Relaxed structures from a DFT study of a vacancy of Hf in HfSiO4 (I41/amd)

They can include metastable forms and reference structures, such as a clean host or a free molecule. Learned potentials proposed many of the starting structures, and made any amorphous part.

A periodic cell (Hf29O120Si30, charge -3, net moment 1 μB), relaxed in HSE06:
179
Lattice="9.8718 3.2906 8.9562 3.2906 -9.8718 -8.9562 -3.2906 9.8718 -8.9562" pbc="T T T"
O 0.002 0.317 -16.507
Si 0.005 1.661 -15.686
O 1.241 -1.709 -15.208
O 1.215 1.665 -14.555
Hf 3.277 1.645 -14.184
O 3.293 -0.439 -13.756
O 0.012 3.742 -13.103
Si 3.292 -1.653 -12.687
Hf 0.004 1.645 -12.711
O 2.067 -4.93 -12.279
O 2.079 1.642 -12.259
O 4.5 1.63 -12.273
O 2.079 -1.65 -11.611
O 4.502 -1.645 -11.607
Si 3.289 -4.866 -11.243
Si 3.295 1.641 -11.192
Hf 0.005 4.939 -11.2
O 0.001 0.43 -10.778
O 6.584 0.42 -10.775
O 6.561 2.833 -10.797
O 0.009 2.857 -10.78
O 3.282 -6.178 -10.177
O 3.29 -3.711 -10.136
O 3.292 0.428 -10.116
O 3.282 2.85 -10.114
Hf 3.288 -1.642 -9.694
Si 0.002 1.644 -9.705
Si 6.579 1.641 -9.705
Hf 3.303 4.935 -9.711
O 1.215 -1.647 -9.288
O 5.363 -1.647 -9.284
O -1.209 4.929 -9.294
O 1.211 4.94 -9.301
O 5.268 4.933 -9.187
O 5.347 -4.962 -8.652
O 1.213 1.637 -8.628
O 5.356 1.648 -8.639
O 7.766 1.62 -8.609
O -1.188 8.206 -8.604
Si 6.576 -1.65 -8.209
Hf 3.292 1.651 -8.198
Si 0.004 4.941 -8.225
Si 6.57 4.939 -8.218
Hf 3.294 -4.994 -8.149
O 3.29 -2.857 -7.806
O 3.292 -0.437 -7.792
O 3.251 3.722 -7.78
O 3.25 6.162 -7.785
O 3.296 -6.871 -7.575
O 0.002 3.725 -7.157
O 6.582 -2.866 -7.139
O 6.557 -0.442 -7.13
O 6.584 3.73 -7.112
O 0.017 6.143 -7.138
O 6.585 6.148 -7.113
Hf 6.589 -4.949 -6.704
Si 3.291 -1.657 -6.721
Hf 0.001 1.639 -6.703
Hf 6.593 1.652 -6.714
Si 3.284 4.944 -6.719
Hf -0.022 8.235 -6.715
O 2.07 -4.854 -6.266
O 4.524 -4.85 -6.263
O 2.088 1.64 -6.302
O 4.503 1.645 -6.325
O 8.622 1.586 -6.252
O 2.077 8.237 -6.301
O 4.503 8.216 -6.296
O 2.078 -1.653 -5.652
O 8.649 -1.598 -5.657
O 4.505 4.964 -5.654
O 4.505 -1.673 -5.648
O 2.077 4.941 -5.637
O 8.666 4.954 -5.599
Hf -0.003 4.914 -5.261
Si 3.297 -4.907 -5.209
Hf 6.574 -1.641 -5.226
Si 3.305 1.646 -5.22
Si 9.867 1.632 -5.232
Hf 6.606 4.932 -5.235
Si 3.286 8.226 -5.224
O 0 0.439 -4.855
O 0 2.868 -4.864
O 6.601 -6.14 -4.798
O 6.624 -3.719 -4.8
O 6.534 0.429 -4.796
O 6.555 2.857 -4.794
O 0.023 6.997 -4.793
O 6.588 7.015 -4.816
O 9.801 -3.681 -4.205
O 3.349 0.406 -4.191
O 3.361 2.891 -4.199
O 3.289 -3.71 -4.12
O 9.868 0.433 -4.126
O 9.873 2.848 -4.147
O 3.278 7.013 -4.15
O 3.292 9.436 -4.146
Si 6.623 -4.929 -3.715
Hf 9.848 -1.654 -3.745
Hf 3.279 -1.622 -3.728
Si 6.538 1.643 -3.717
Si 0.001 1.654 -3.734
Hf 3.317 4.918 -3.743
Si 6.581 8.219 -3.73
O 5.368 -1.664 -3.315
O 1.206 -1.65 -3.342
O 7.783 -1.623 -3.322
O 1.225 4.931 -3.314
O 7.8 4.937 -3.3
O 5.381 4.96 -3.319
O 1.337 1.676 -2.899
O 5.38 -4.928 -2.669
O 7.782 1.644 -2.669
O 5.359 8.18 -2.669
O 7.802 8.187 -2.67
O 7.813 -4.936 -2.624
O 5.35 1.645 -2.621
Hf 9.859 1.644 -2.252
Hf 9.995 -4.94 -2.175
Si 6.577 -1.644 -2.239
Hf 3.169 1.644 -2.172
Si 6.585 4.942 -2.233
Hf 3.295 8.227 -2.243
O 3.286 -2.865 -1.808
O 9.843 -2.833 -1.85
O 3.309 -0.454 -1.835
O 9.874 -0.424 -1.809
O 3.324 3.749 -1.849
O 3.281 6.158 -1.816
O 6.577 10.198 -1.269
O 6.583 -2.851 -1.161
O 6.594 -0.438 -1.16
O 6.582 3.731 -1.158
O 6.577 6.145 -1.15
Hf 6.572 1.648 -0.753
Si 3.287 4.935 -0.753
Si 3.292 -1.645 -0.741
Si 9.876 -1.65 -0.75
Hf 6.58 8.239 -0.739
O 10.981 -4.914 -0.376
O 2.183 1.678 -0.372
O 8.666 1.643 -0.343
O 4.492 8.219 -0.332
O 4.605 1.638 -0.228
O 8.675 -1.654 0.34
O 11.11 -1.673 0.303
O 4.514 -1.633 0.327
O 4.49 4.937 0.333
O 8.659 4.941 0.325
Hf 6.581 -1.642 0.748
Si 9.871 1.636 0.74
Si 3.305 1.65 0.742
Hf 6.578 11.657 0.674
Hf 6.582 4.943 0.755
O 6.58 9.461 1.126
O 6.628 0.424 1.172
O 6.617 2.866 1.173
O 6.573 7.026 1.176
O 3.285 0.44 1.845
O 9.873 0.422 1.812
O 9.869 2.851 1.807
O 3.299 2.858 1.85
Si 6.589 1.644 2.236
Si 6.574 8.273 2.219
Hf 9.875 -1.657 2.251
O 5.369 4.933 2.633
O 7.784 4.947 2.65
O 5.371 1.625 3.304
O 7.798 1.64 3.313
O 7.788 8.255 3.301
Hf 9.871 1.662 3.74
Si 6.571 4.943 3.736
O 9.854 -0.438 4.154
O 6.525 3.701 4.763
Hf 6.587 1.665 5.217
O 8.661 1.643 5.616
O 8.533 4.968 6.054
Si 9.869 1.628 6.721
O 9.873 2.752 7.829

A periodic cell (Hf29O120Si30, charge -1, net moment 1 μB), relaxed in HSE06:
179
Lattice="9.8718 3.2906 8.9562 3.2906 -9.8718 -8.9562 -3.2906 9.8718 -8.9562" pbc="T T T"
O -0.041 0.183 -16.499
Si 0.085 1.477 -15.645
O 1.224 -1.765 -15.218
O 1.236 1.558 -14.499
Hf 3.301 1.656 -14.106
O 3.3 -0.439 -13.758
O 0.039 3.719 -13.085
Si 3.299 -1.648 -12.681
Hf 0.006 1.646 -12.678
O 2.082 -4.928 -12.271
O 2.078 1.65 -12.225
O 4.5 1.629 -12.244
O 2.077 -1.615 -11.615
O 4.51 -1.619 -11.605
Si 3.288 -4.928 -11.171
Si 3.294 1.656 -11.164
Hf 0.016 4.936 -11.194
O -0.013 0.431 -10.781
O 6.594 0.421 -10.773
O 6.573 2.833 -10.797
O -0.007 2.854 -10.77
O 3.299 -3.641 -10.155
O 3.298 0.446 -10.095
O 3.289 2.867 -10.098
O 3.274 -6.028 -10.03
Hf 3.29 -1.627 -9.697
Si -0.005 1.639 -9.694
Si 6.587 1.642 -9.708
Hf 3.302 4.95 -9.697
O 1.188 -1.632 -9.296
O 5.376 -1.641 -9.284
O -1.214 4.934 -9.287
O 1.202 4.939 -9.289
O 5.278 4.925 -9.192
O -1.258 8.263 -8.669
O 5.409 -4.901 -8.61
O 1.209 1.639 -8.624
O 5.382 1.65 -8.629
O 7.811 1.645 -8.644
Hf 3.317 -4.941 -8.308
Si 6.589 -1.637 -8.211
Hf 3.293 1.656 -8.209
Si -0.002 4.941 -8.206
Si 6.569 4.929 -8.216
O 3.895 -7.192 -7.786
O 3.285 -2.868 -7.817
O 3.297 -0.439 -7.789
O 3.256 3.723 -7.773
O 3.243 6.164 -7.777
O 6.605 -2.842 -7.128
O 6.581 -0.426 -7.135
O -0.004 3.727 -7.133
O 6.593 3.726 -7.102
O 6.556 6.145 -7.12
O -0.006 6.16 -7.137
Hf 6.598 -4.903 -6.684
Si 3.298 -1.665 -6.73
Hf 0.003 1.65 -6.688
Hf 6.592 1.653 -6.716
Si 3.281 4.943 -6.712
Hf -0.014 8.233 -6.702
O 2.121 -5.061 -6.347
O 4.536 -4.933 -6.29
O 8.638 1.496 -6.258
O 2.097 1.637 -6.318
O 4.522 1.649 -6.342
O 2.069 8.244 -6.301
O 4.494 8.243 -6.308
O 2.083 -1.659 -5.656
O 4.511 -1.682 -5.655
O 8.702 5.065 -5.707
O 8.659 -1.639 -5.638
O 2.078 4.94 -5.626
O 4.504 4.959 -5.647
Si 3.32 1.641 -5.265
Hf 6.589 4.944 -5.252
Si 3.311 -4.967 -5.241
Hf 6.591 -1.636 -5.222
Si 9.865 1.594 -5.209
Hf -0.002 4.915 -5.202
Si 3.287 8.237 -5.226
O 6.611 -3.709 -4.792
O 0.056 0.42 -4.832
O 6.539 0.434 -4.791
O 0.033 2.843 -4.821
O 6.597 2.856 -4.799
O 0.022 7.012 -4.798
O 6.583 7.015 -4.812
O 6.603 -6.134 -4.744
O 3.266 -3.739 -4.172
O 9.839 -3.709 -4.171
O 3.375 0.415 -4.21
O 9.832 2.842 -4.169
O 3.371 2.866 -4.207
O 3.286 7.022 -4.152
O 9.879 0.416 -4.1
O 3.3 9.441 -4.144
Hf 3.299 -1.662 -3.755
Si 6.623 -4.91 -3.691
Hf 9.877 -1.676 -3.713
Si 0.028 1.629 -3.695
Si 6.579 1.647 -3.72
Hf 3.28 4.945 -3.738
Si 6.593 8.225 -3.738
O 1.221 -1.685 -3.333
O 5.36 -1.654 -3.317
O 7.783 -1.618 -3.308
O 1.206 4.943 -3.314
O 5.372 4.935 -3.325
O 7.797 4.927 -3.339
O 1.342 1.636 -2.786
O 5.378 8.223 -2.663
O 7.802 8.213 -2.659
O 5.377 -4.898 -2.648
O 7.815 -4.906 -2.604
O 7.786 1.634 -2.637
O 5.38 1.657 -2.618
Hf 3.258 1.659 -2.373
Si 6.585 4.922 -2.255
Hf 10.002 -4.933 -2.161
Si 6.569 -1.634 -2.238
Hf 9.873 1.636 -2.243
Hf 3.294 8.227 -2.242
O 3.238 -0.424 -1.863
O 3.26 3.733 -1.857
O 3.291 -2.848 -1.83
O 9.849 -2.834 -1.826
O 9.869 -0.42 -1.795
O 3.307 6.151 -1.828
O 6.541 -0.416 -1.165
O 6.577 3.708 -1.174
O 6.595 6.129 -1.171
O 6.578 10.267 -1.181
O 6.562 -2.83 -1.145
Si 3.269 -1.619 -0.766
Si 3.302 4.929 -0.758
Si 9.864 -1.643 -0.734
Hf 6.562 1.645 -0.743
Hf 6.589 8.192 -0.747
O 11.004 -4.938 -0.35
O 4.065 1.656 -0.377
O 8.618 1.644 -0.323
O 4.51 8.221 -0.332
O 4.464 -1.611 0.332
O 8.641 -1.639 0.334
O 1.537 2.038 0.271
O 4.52 4.914 0.313
O 8.652 4.921 0.334
O 11.064 -1.629 0.354
Hf 6.561 -1.652 0.747
Si 9.851 1.644 0.736
Hf 6.58 4.927 0.757
Hf 6.565 11.471 0.794
Si 3.083 1.737 0.887
O 6.506 0.442 1.133
O 6.497 2.834 1.143
O 6.583 6.991 1.166
O 6.587 9.394 1.151
O 9.867 0.434 1.814
O 9.859 2.855 1.81
O 3.182 0.456 1.863
O 3.36 2.894 1.959
Hf 9.882 -1.661 2.233
Si 6.544 1.633 2.239
Si 6.584 8.202 2.248
O 5.381 4.95 2.645
O 7.791 4.906 2.661
O 5.358 1.592 3.335
O 7.785 1.639 3.28
O 7.795 8.213 3.32
Hf 9.87 1.665 3.693
Si 6.58 4.927 3.75
O 9.898 -0.436 4.136
O 6.513 3.68 4.766
Hf 6.567 1.66 5.226
O 8.654 1.635 5.627
O 8.557 4.877 6.086
Si 9.874 1.553 6.665
O 9.926 2.849 7.749

A periodic cell (Hf29O120Si30, charge +1, net moment 1 μB), relaxed in HSE06:
179
Lattice="9.8718 3.2906 8.9562 3.2906 -9.8718 -8.9562 -3.2906 9.8718 -8.9562" pbc="T T T"
O -0.035 0.212 -16.603
Si 0.082 1.469 -15.676
O 1.224 -1.765 -15.196
O 1.228 1.539 -14.524
Hf 3.291 1.647 -14.114
O 3.308 -0.453 -13.764
O 0.029 3.724 -13.087
Si 3.306 -1.662 -12.69
Hf 0.008 1.641 -12.687
O 2.067 -4.896 -12.258
O 4.491 1.629 -12.251
O 2.072 1.651 -12.238
O 2.092 -1.647 -11.614
O 4.508 -1.649 -11.599
Si 3.289 -4.854 -11.226
Si 3.285 1.658 -11.172
Hf 0.005 4.947 -11.181
O 0 0.43 -10.785
O 6.606 0.412 -10.778
O 6.563 2.813 -10.794
O -0.013 2.861 -10.775
O 3.201 -6.154 -10.138
O 3.31 -3.708 -10.101
O 3.287 0.443 -10.106
O 3.28 2.869 -10.104
Hf 3.298 -1.609 -9.708
Si -0.002 1.641 -9.706
Si 6.593 1.623 -9.699
Hf 3.267 4.948 -9.682
O 1.207 -1.653 -9.31
O 5.376 -1.645 -9.284
O -1.233 4.943 -9.274
O 1.183 4.929 -9.277
O 5.292 4.908 -9.245
O 5.366 -4.949 -8.654
O 1.205 1.641 -8.622
O 5.37 1.63 -8.64
O 7.789 1.65 -8.598
O -1.244 8.278 -8.61
Hf 3.34 -4.876 -8.181
Si 6.59 -1.641 -8.21
Hf 3.296 1.663 -8.214
Si -0.02 4.93 -8.192
Si 6.574 4.932 -8.233
O 3.88 -7.166 -7.796
O 3.298 -2.858 -7.801
O 3.286 -0.435 -7.799
O 3.264 3.729 -7.782
O 3.248 6.157 -7.782
O 6.589 -2.855 -7.136
O 6.589 -0.436 -7.127
O -0.014 3.715 -7.106
O 6.59 3.729 -7.127
O -0.013 6.143 -7.12
O 6.559 6.142 -7.132
Hf 6.623 -4.903 -6.664
Si 3.301 -1.64 -6.72
Hf 0.004 1.621 -6.725
Hf 6.587 1.651 -6.727
Si 3.279 4.941 -6.709
Hf -0.008 8.236 -6.717
O 4.52 1.641 -6.356
O 2.133 -5.037 -6.349
O 4.526 -4.899 -6.292
O 2.089 1.68 -6.3
O 2.074 8.227 -6.316
O 4.5 8.24 -6.312
O 8.646 1.508 -6.24
O 2.084 -1.667 -5.66
O 4.508 4.966 -5.651
O 8.699 5.042 -5.733
O 4.509 -1.666 -5.648
O 8.665 -1.69 -5.628
O 2.074 4.915 -5.618
Si 3.332 1.653 -5.265
Hf 6.596 4.94 -5.259
Si 3.309 -4.95 -5.217
Hf 6.574 -1.632 -5.22
Si 9.871 1.587 -5.184
Hf -0.01 4.91 -5.221
Si 3.285 8.221 -5.236
O 0.132 0.401 -4.889
O 6.601 -3.71 -4.788
O 6.556 0.434 -4.792
O 6.604 2.861 -4.811
O 0.033 6.985 -4.792
O 6.591 7.019 -4.799
O 6.582 -6.133 -4.746
O -0.113 2.809 -4.715
O 3.259 -3.727 -4.155
O 3.379 0.426 -4.208
O 9.846 2.835 -4.153
O 3.424 2.876 -4.209
O 3.299 7.013 -4.153
O 3.274 9.425 -4.155
O 10.017 -3.78 -4.089
O 9.876 0.399 -4.09
Si 6.594 -4.912 -3.693
Hf 9.852 -1.68 -3.712
Hf 3.266 -1.645 -3.739
Si 0.173 1.545 -3.735
Si 6.609 1.653 -3.732
Hf 3.322 4.942 -3.739
Si 6.596 8.249 -3.741
O 1.177 -1.58 -3.366
O 5.348 -1.647 -3.311
O 7.778 -1.642 -3.312
O 1.224 4.914 -3.291
O 5.387 4.95 -3.331
O 7.807 4.938 -3.345
O 1.414 1.722 -2.788
O 5.389 8.289 -2.652
O 5.366 -4.892 -2.633
O 7.801 -4.914 -2.615
O 7.808 1.644 -2.644
O 5.415 1.66 -2.621
O 7.786 8.279 -2.635
Hf 3.341 1.662 -2.365
Si 6.598 4.947 -2.258
Si 6.561 -1.638 -2.239
Hf 9.883 1.631 -2.241
Hf 3.294 8.228 -2.245
Hf 9.868 -4.98 -2.139
O 3.293 3.737 -1.857
O 9.846 -2.859 -1.842
O 3.256 -2.836 -1.821
O 3.217 -0.41 -1.846
O 9.88 -0.442 -1.797
O 3.32 6.154 -1.82
O 6.56 -0.418 -1.169
O 6.582 3.736 -1.174
O 6.592 6.168 -1.179
O 6.569 -2.836 -1.145
O 6.558 10.678 -1.132
Hf 6.584 1.65 -0.751
Si 3.309 4.93 -0.756
Hf 6.58 8.219 -0.762
Si 9.887 -1.67 -0.745
Si 3.248 -1.611 -0.75
O 10.98 -4.892 -0.406
O 4.076 1.669 -0.372
O 8.631 1.633 -0.336
O 4.516 8.235 -0.333
O 8.684 -1.655 0.343
O 11.149 -1.718 0.286
O 4.47 -1.618 0.324
O 1.537 2.093 0.253
O 4.503 4.929 0.343
O 8.654 4.923 0.325
Hf 6.564 -1.65 0.735
Si 9.867 1.624 0.716
Hf 6.583 4.926 0.749
Si 3.082 1.752 0.883
Hf 6.562 11.454 0.867
O 6.491 0.441 1.111
O 6.473 2.838 1.121
O 6.575 9.379 1.138
O 6.585 6.986 1.15
O 9.902 0.4 1.776
O 9.866 2.837 1.782
O 3.177 0.469 1.858
O 3.353 2.906 1.961
Hf 9.871 -1.68 2.235
Si 6.526 1.633 2.213
Si 6.58 8.182 2.243
O 7.803 4.868 2.641
O 5.396 4.974 2.692
O 7.779 1.635 3.221
O 5.352 1.606 3.327
O 7.79 8.204 3.32
Hf 9.863 1.619 3.65
Si 6.623 4.907 3.758
O 9.925 -0.45 4.099
O 6.57 3.68 4.803
Hf 6.553 1.626 5.2
O 8.621 1.547 5.485
O 8.829 4.289 6.295
Si 9.771 1.808 6.571
O 9.47 3.353 7.194

A periodic cell (Hf29O120Si30, charge +2, net moment 2 μB), relaxed in HSE06:
179
Lattice="9.8718 3.2906 8.9562 3.2906 -9.8718 -8.9562 -3.2906 9.8718 -8.9562" pbc="T T T"
Si 0.073 1.471 -15.674
O 1.221 -1.746 -15.196
O 1.221 1.524 -14.525
Hf 3.289 1.645 -14.119
O 3.314 -0.448 -13.762
O 0.028 3.726 -13.086
Si 3.305 -1.658 -12.689
Hf 0.016 1.641 -12.681
O 2.069 -4.897 -12.263
O 2.079 1.653 -12.24
O 4.502 1.65 -12.248
O 2.09 -1.647 -11.613
O 4.507 -1.645 -11.599
Si 3.291 -4.851 -11.228
Si 3.291 1.664 -11.173
Hf -0.009 4.95 -11.181
O 0.003 0.428 -10.782
O 6.603 0.437 -10.793
O -0.011 2.861 -10.776
O 6.603 2.86 -10.756
O 3.188 -6.148 -10.136
O 3.309 -3.707 -10.101
O 3.289 0.449 -10.107
O 3.29 2.879 -10.108
Hf 3.297 -1.605 -9.709
Si 0 1.643 -9.706
Si 6.598 1.629 -9.695
Hf 3.243 4.949 -9.677
O 1.204 -1.663 -9.312
O 5.375 -1.638 -9.288
O -1.233 4.945 -9.277
O 1.184 4.933 -9.271
O 5.348 4.919 -9.295
O 5.369 -4.946 -8.651
O 1.209 1.649 -8.623
O 5.371 1.632 -8.643
O 7.789 1.649 -8.592
O -1.241 8.287 -8.606
Hf 3.347 -4.865 -8.175
Si 6.588 -1.642 -8.213
Hf 3.296 1.659 -8.214
Si -0.025 4.935 -8.191
Si 6.493 4.936 -8.172
O 3.878 -7.162 -7.79
O 3.298 -2.851 -7.8
O 3.283 -0.432 -7.799
O 3.292 3.737 -7.791
O 3.273 6.152 -7.789
O 9.791 3.521 -7.668
O 6.588 -2.855 -7.139
O 6.586 -0.44 -7.125
O -0.015 3.72 -7.106
O 6.599 3.716 -7.145
O -0.017 6.147 -7.12
O 6.54 6.157 -7.134
Hf 6.611 -4.905 -6.679
Si 3.299 -1.635 -6.716
Hf 0.007 1.629 -6.729
Hf 6.588 1.623 -6.721
Si 3.289 4.942 -6.706
Hf -0.005 8.241 -6.717
O 4.522 1.642 -6.356
O 2.126 -5.03 -6.343
O 4.519 -4.894 -6.292
O 2.091 1.688 -6.303
O 2.078 8.221 -6.32
O 4.502 8.245 -6.315
O 8.646 1.508 -6.236
O 2.082 -1.664 -5.655
O 4.524 4.962 -5.655
O 8.688 5.048 -5.734
O 4.509 -1.661 -5.646
O 8.666 -1.681 -5.627
O 2.082 4.919 -5.623
Si 3.333 1.656 -5.266
Si 3.303 -4.946 -5.214
Hf 6.572 -1.638 -5.219
Si 9.87 1.594 -5.181
Hf -0.006 4.919 -5.225
Hf 6.604 4.945 -5.219
Si 3.287 8.217 -5.24
O 0.121 0.415 -4.886
O 6.562 -6.136 -4.753
O 6.588 -3.712 -4.795
O 6.561 0.43 -4.79
O 6.606 2.861 -4.813
O 0.031 6.99 -4.794
O 6.589 7.028 -4.796
O -0.115 2.823 -4.72
O 3.377 0.43 -4.208
O 3.423 2.88 -4.21
O 3.304 7.013 -4.153
O 3.274 9.424 -4.16
O 9.984 -3.784 -4.102
O 3.255 -3.725 -4.15
O 9.88 0.4 -4.091
O 9.84 2.835 -4.144
Si 6.561 -4.914 -3.71
Hf 9.865 -1.664 -3.727
Hf 3.267 -1.64 -3.734
Si 0.169 1.565 -3.737
Si 6.61 1.652 -3.731
Hf 3.32 4.943 -3.737
Si 6.59 8.258 -3.737
O 1.171 -1.546 -3.36
O 7.798 -1.673 -3.3
O 5.358 -1.648 -3.312
O 1.225 4.918 -3.296
O 7.807 4.941 -3.34
O 5.392 4.952 -3.329
O 1.405 1.727 -2.781
O 5.36 -4.891 -2.625
O 7.786 -4.917 -2.641
O 7.809 1.639 -2.644
O 5.415 1.662 -2.621
O 5.384 8.298 -2.648
O 7.78 8.285 -2.631
Hf 3.339 1.664 -2.367
Hf 9.797 -4.998 -2.269
Si 6.6 4.947 -2.251
Si 6.57 -1.646 -2.239
Hf 9.882 1.628 -2.236
Hf 3.291 8.23 -2.243
O 3.29 3.74 -1.861
O 9.936 -2.941 -1.785
O 3.253 -2.833 -1.82
O 9.88 -0.486 -1.813
O 3.221 -0.408 -1.847
O 3.318 6.159 -1.822
O 6.567 -0.426 -1.17
O 6.586 3.735 -1.173
O 6.591 6.169 -1.177
O 6.577 -2.847 -1.146
O 6.553 10.716 -1.128
Hf 6.582 1.646 -0.753
Si 3.309 4.932 -0.76
Hf 6.576 8.217 -0.76
Si 9.902 -1.693 -0.739
Si 3.249 -1.608 -0.749
O 4.074 1.671 -0.375
O 11.08 -4.837 -0.309
O 8.633 1.626 -0.34
O 4.512 8.244 -0.335
O 8.691 -1.666 0.337
O 11.156 -1.727 0.299
O 4.474 -1.62 0.323
O 1.53 2.092 0.255
O 4.503 4.93 0.336
O 8.656 4.926 0.325
Hf 6.566 -1.646 0.732
Si 9.865 1.628 0.716
Hf 6.582 4.925 0.739
Si 3.08 1.752 0.879
Hf 6.569 11.456 0.873
O 6.495 0.44 1.11
O 6.474 2.838 1.118
O 6.576 9.382 1.135
O 6.582 6.987 1.151
O 9.897 0.407 1.78
O 9.867 2.842 1.782
O 3.177 0.47 1.856
O 3.35 2.905 1.958
Hf 9.87 -1.65 2.244
Si 6.525 1.634 2.208
Si 6.578 8.185 2.24
O 7.8 4.867 2.639
O 5.384 4.97 2.677
O 7.773 1.642 3.227
O 5.352 1.605 3.325
O 7.785 8.205 3.322
Hf 9.866 1.636 3.655
Si 6.609 4.908 3.73
O 9.918 -0.437 4.106
O 6.539 3.694 4.804
Hf 6.556 1.606 5.184
O 8.616 1.575 5.486
O 8.805 4.336 6.293
Si 9.763 1.841 6.575
O 9.425 3.39 7.199

A periodic cell (Hf29O120Si30, charge +1, net moment 1 μB), relaxed in HSE06:
179
Lattice="9.8718 3.2906 8.9562 3.2906 -9.8718 -8.9562 -3.2906 9.8718 -8.9562" pbc="T T T"
Si 0.081 1.468 -15.677
O 1.219 -1.742 -15.198
O 1.224 1.512 -14.522
Hf 3.291 1.646 -14.119
O 3.312 -0.443 -13.762
O 0.025 3.723 -13.09
Si 3.303 -1.651 -12.684
Hf 0.013 1.645 -12.685
O 2.08 -4.915 -12.267
O 4.503 1.648 -12.244
O 2.077 1.653 -12.237
O 2.082 -1.624 -11.619
O 4.513 -1.619 -11.607
Si 3.291 -4.932 -11.168
Si 3.29 1.66 -11.171
Hf -0.009 4.949 -11.194
O -0.004 0.433 -10.783
O 6.608 0.443 -10.795
O -0.013 2.864 -10.777
O 6.603 2.867 -10.753
O 3.32 -3.651 -10.151
O 3.288 0.451 -10.101
O 3.29 2.88 -10.11
O 3.238 -6.046 -10.039
Hf 3.296 -1.629 -9.703
Si -0.003 1.647 -9.705
Si 6.598 1.634 -9.696
Hf 3.238 4.947 -9.678
O 1.191 -1.655 -9.314
O 5.386 -1.629 -9.291
O -1.233 4.947 -9.276
O 1.181 4.932 -9.271
O 5.342 4.919 -9.296
O 5.412 -4.908 -8.617
O 5.372 1.635 -8.644
O 1.208 1.654 -8.625
O 7.79 1.651 -8.594
O -1.244 8.287 -8.612
Hf 3.325 -4.935 -8.306
Si 6.594 -1.637 -8.213
Hf 3.294 1.647 -8.216
Si -0.026 4.936 -8.185
Si 6.489 4.94 -8.174
O 3.918 -7.187 -7.793
O 3.294 -2.866 -7.825
O 3.285 -0.438 -7.791
O 3.29 3.732 -7.793
O 3.267 6.147 -7.791
O 9.786 3.512 -7.661
O 6.609 -2.844 -7.134
O 6.588 -0.434 -7.127
O -0.016 3.721 -7.102
O 6.595 3.718 -7.148
O -0.017 6.152 -7.12
O 6.531 6.16 -7.138
Hf 6.587 -4.903 -6.694
Si 3.3 -1.667 -6.733
Hf 0.004 1.638 -6.723
Hf 6.586 1.626 -6.721
Si 3.287 4.936 -6.707
Hf -0.004 8.236 -6.711
O 2.119 -5.062 -6.355
O 4.522 1.644 -6.357
O 4.53 -4.924 -6.294
O 2.09 1.68 -6.301
O 2.076 8.221 -6.317
O 4.501 8.245 -6.317
O 8.644 1.504 -6.237
O 2.084 -1.674 -5.663
O 4.51 -1.678 -5.655
O 4.521 4.959 -5.657
O 8.692 5.048 -5.739
O 8.67 -1.678 -5.625
O 2.08 4.918 -5.627
Si 3.333 1.65 -5.265
Si 3.302 -4.959 -5.243
Hf 6.576 -1.642 -5.221
Si 9.868 1.596 -5.182
Hf -0.004 4.926 -5.185
Hf 6.598 4.952 -5.22
Si 3.291 8.217 -5.24
O 0.109 0.41 -4.888
O 6.585 -3.713 -4.796
O 6.559 0.431 -4.793
O 6.607 2.862 -4.817
O 0.025 7.005 -4.797
O 6.586 7.025 -4.794
O 6.567 -6.143 -4.749
O -0.114 2.812 -4.72
O 3.252 -3.736 -4.166
O 3.391 0.422 -4.213
O 3.418 2.875 -4.209
O 3.303 7.015 -4.153
O 3.28 9.427 -4.162
O 9.981 -3.783 -4.098
O 9.885 0.403 -4.093
O 9.83 2.838 -4.147
Si 6.562 -4.916 -3.714
Hf 9.889 -1.662 -3.718
Hf 3.27 -1.649 -3.749
Si 0.167 1.557 -3.735
Si 6.608 1.653 -3.734
Hf 3.288 4.941 -3.733
Si 6.589 8.259 -3.741
O 1.174 -1.547 -3.363
O 5.357 -1.652 -3.319
O 7.799 -1.672 -3.299
O 1.208 4.926 -3.315
O 5.385 4.949 -3.33
O 7.803 4.942 -3.344
O 1.418 1.683 -2.801
O 5.385 8.301 -2.651
O 5.36 -4.895 -2.628
O 7.786 -4.915 -2.641
O 7.806 1.638 -2.647
O 5.412 1.665 -2.628
O 7.779 8.285 -2.633
Hf 3.336 1.665 -2.364
Hf 9.8 -4.985 -2.263
Si 6.593 4.946 -2.255
Si 6.568 -1.647 -2.243
Hf 9.882 1.631 -2.236
Hf 3.287 8.23 -2.245
O 3.287 3.739 -1.857
O 9.922 -2.931 -1.773
O 3.252 -2.836 -1.828
O 9.866 -0.478 -1.82
O 3.227 -0.41 -1.848
O 3.319 6.159 -1.826
O 6.563 -2.85 -1.152
O 6.552 -0.424 -1.175
O 6.589 3.734 -1.176
O 6.594 6.17 -1.181
O 6.554 10.712 -1.132
Si 3.247 -1.611 -0.753
Hf 6.569 1.646 -0.756
Si 3.312 4.935 -0.758
Hf 6.58 8.215 -0.763
Si 9.875 -1.676 -0.733
O 4.104 1.665 -0.374
O 11.081 -4.849 -0.305
O 8.622 1.633 -0.341
O 4.519 8.248 -0.336
O 8.643 -1.662 0.32
O 4.469 -1.627 0.321
O 1.557 2.043 0.259
O 4.525 4.927 0.32
O 8.655 4.932 0.326
O 11.069 -1.641 0.357
Hf 6.559 -1.649 0.734
Si 9.854 1.639 0.714
Hf 6.58 4.926 0.742
Si 3.104 1.743 0.88
Hf 6.57 11.454 0.871
O 6.489 0.441 1.112
O 6.475 2.839 1.12
O 6.578 9.382 1.136
O 6.585 6.989 1.151
O 9.865 0.429 1.79
O 9.864 2.855 1.778
O 3.202 0.463 1.859
O 3.368 2.899 1.956
Hf 9.885 -1.637 2.229
Si 6.525 1.635 2.209
Si 6.581 8.186 2.243
O 7.796 4.871 2.643
O 5.38 4.971 2.676
O 7.771 1.65 3.23
O 5.355 1.605 3.33
O 7.788 8.207 3.323
Hf 9.867 1.637 3.65
Si 6.601 4.91 3.731
O 9.924 -0.434 4.105
O 6.538 3.698 4.807
Hf 6.556 1.61 5.185
O 8.617 1.573 5.485
O 8.806 4.332 6.298
Si 9.766 1.839 6.572
O 9.423 3.382 7.202
